Relaxed point defects in HgCuAlTe3 (C2221)

Each is one defect in a periodic cell, named by the atoms that it adds and removes. Nearby atoms may have rearranged, and its site needn't be the most stable one. Unless it was free, the lattice is the bulk crystal's, which may come from another functional.

One interstitial H atom (Al8Cu8HHg8Te24, charge +1), loosely relaxed in r2SCAN+rVV10:
49
Lattice="9.3301 3.08 6.1369 9.3301 3.08 -6.1369 0 12.32 0" pbc="T T T"
Te 9.416 7.728 -4.657
Te 9.362 13.891 -4.618
Cu 7.938 3.065 -3.071
Hg 4.719 6.141 -3.101
Al 10.873 6.144 -3.06
Cu 7.938 9.217 -3.144
Al 10.822 12.304 -3.074
Hg 4.808 12.374 -3.103
H 7.701 7.736 -2.604
Te 2.874 10.916 -1.62
Te 9.364 4.581 -1.55
Te 2.918 4.669 -1.515
Te 12.251 7.771 -1.537
Te 9.339 10.722 -1.542
Te 15.794 10.854 -1.525
Te 6.475 13.941 -1.53
Te 12.218 13.918 -1.54
Te 15.798 17.016 -1.492
Te 6.384 7.745 -1.389
Hg 4.619 3.077 0.027
Cu 1.49 6.213 -0.036
Hg 13.951 6.202 0.033
Cu 10.776 9.233 -0.019
Al 17.191 9.233 -0.014
Cu 1.439 12.333 -0.013
Al 7.87 12.326 -0.012
Hg 13.906 12.312 -0.024
Cu 10.784 15.415 -0.005
Al 17.208 15.389 0.009
Al 7.919 6.096 0.064
Hg 4.393 9.635 0.264
Te 2.913 1.449 1.529
Te 12.245 4.558 1.524
Te 2.94 7.631 1.534
Te 9.378 7.73 1.533
Te 12.223 10.705 1.52
Te 15.783 13.769 1.522
Te 9.356 13.896 1.513
Te 6.481 4.519 1.572
Te 15.824 7.65 1.576
Te 6.515 10.736 1.597
Cu 7.93 3.04 3.084
Al 10.847 6.148 3.078
Hg 4.788 6.152 3.084
Cu 7.942 9.196 3.08
Al 10.822 12.308 3.05
Hg 4.754 12.357 3.126
Te 9.344 4.585 4.597
Te 9.351 10.746 4.589

One interstitial H atom (Al8Cu8HHg8Te24, charge -1), loosely relaxed in r2SCAN+rVV10:
49
Lattice="9.3301 3.08 6.1369 9.3301 3.08 -6.1369 0 12.32 0" pbc="T T T"
Te 9.36 7.782 -4.626
Te 9.347 13.923 -4.648
Al 10.833 6.125 -3.164
Cu 7.904 9.291 -3.118
Al 10.824 12.359 -3.085
Cu 7.88 2.96 -2.986
Hg 4.768 6.239 -3.042
Hg 4.685 12.327 -2.836
Te 2.719 10.667 -1.761
Te 9.333 4.614 -1.587
Te 12.272 7.649 -1.593
Te 9.41 10.727 -1.578
Te 15.819 17.037 -1.581
Te 2.949 4.694 -1.525
Te 6.473 7.847 -1.531
Te 15.751 10.774 -1.504
Te 12.224 13.966 -1.531
Te 6.622 13.696 -1.398
Hg 4.747 2.993 -0.164
Cu 10.858 9.173 -0.108
Hg 4.53 9.418 -0.11
Cu 1.48 12.233 -0.138
Cu 1.474 6.193 -0.027
Al 7.876 6.211 -0.024
Hg 14.049 6.201 0.034
Al 17.205 9.237 0.041
Hg 13.989 12.41 -0.002
Al 17.198 15.408 -0.028
Cu 10.87 15.588 -0.049
Al 8.241 12.097 0.406
Te 2.895 1.468 1.395
Te 12.315 10.66 1.404
Te 6.41 4.636 1.481
Te 2.901 7.713 1.491
Te 9.353 7.795 1.505
H 9.35 11.32 1.49
Te 9.358 14.222 1.507
Te 12.319 4.629 1.571
Te 15.844 7.635 1.628
Te 6.367 10.669 1.613
Te 15.77 13.885 1.552
Al 10.45 12.093 2.615
Hg 4.665 6.202 3.039
Al 10.841 6.221 3.044
Hg 4.694 12.406 3.037
Cu 7.851 3.256 3.074
Cu 7.826 9.176 3.103
Te 9.369 4.641 4.601
Te 9.297 10.705 4.587

One interstitial H atom (Al8Cu8HHg8Te24, atomic moments summing to 0.7 μB), relaxed in r2SCAN+rVV10:
49
Lattice="9.3301 3.08 6.1369 9.3301 3.08 -6.1369 0 12.32 0" pbc="T T T"
Te 9.357 7.744 -4.952
Te 9.341 13.911 -4.604
Cu 7.867 3.052 -3.071
Hg 4.773 12.265 -3.124
Al 10.827 12.335 -3.065
Al 10.436 6.546 -2.838
Cu 8.259 8.77 -2.832
H 9.301 7.696 -2.092
Te 2.919 4.647 -1.59
Te 15.715 10.873 -1.632
Te 9.273 4.56 -1.515
Te 6.356 7.685 -1.464
Te 12.275 7.851 -1.471
Te 9.372 10.77 -1.499
Te 2.854 10.94 -1.509
Te 6.377 13.948 -1.533
Te 12.269 13.895 -1.52
Te 15.764 16.91 -1.518
Cu 1.489 6.247 -0.189
Al 17.098 9.212 -0.161
Hg 13.946 6.147 -0.042
Hg 4.561 9.332 -0.015
Al 7.824 12.349 -0.024
Cu 10.783 15.404 -0.047
Hg 4.468 2.982 0.087
Al 7.793 6.086 0.06
Cu 10.822 9.308 0.063
Cu 1.433 12.442 0.073
Hg 14.033 12.4 0.086
Al 17.181 15.35 0.061
Te 12.245 4.538 1.503
Te 15.81 7.633 1.493
Te 2.849 7.664 1.464
Te 9.33 7.734 1.493
Te 6.411 10.77 1.528
Te 9.33 13.922 1.487
Te 6.387 4.481 1.586
Te 12.237 10.805 1.576
Te 2.687 1.647 1.712
Te 15.956 13.665 1.708
Al 10.804 6.142 3.029
Hg 4.677 6.182 2.976
Hg 14.056 9.206 2.986
Cu 7.873 9.253 2.997
Hg 4.606 12.417 2.958
Cu 7.865 3.001 3.076
Al 10.804 12.401 3.084
Te 9.319 4.548 4.545
Te 9.293 10.788 4.526
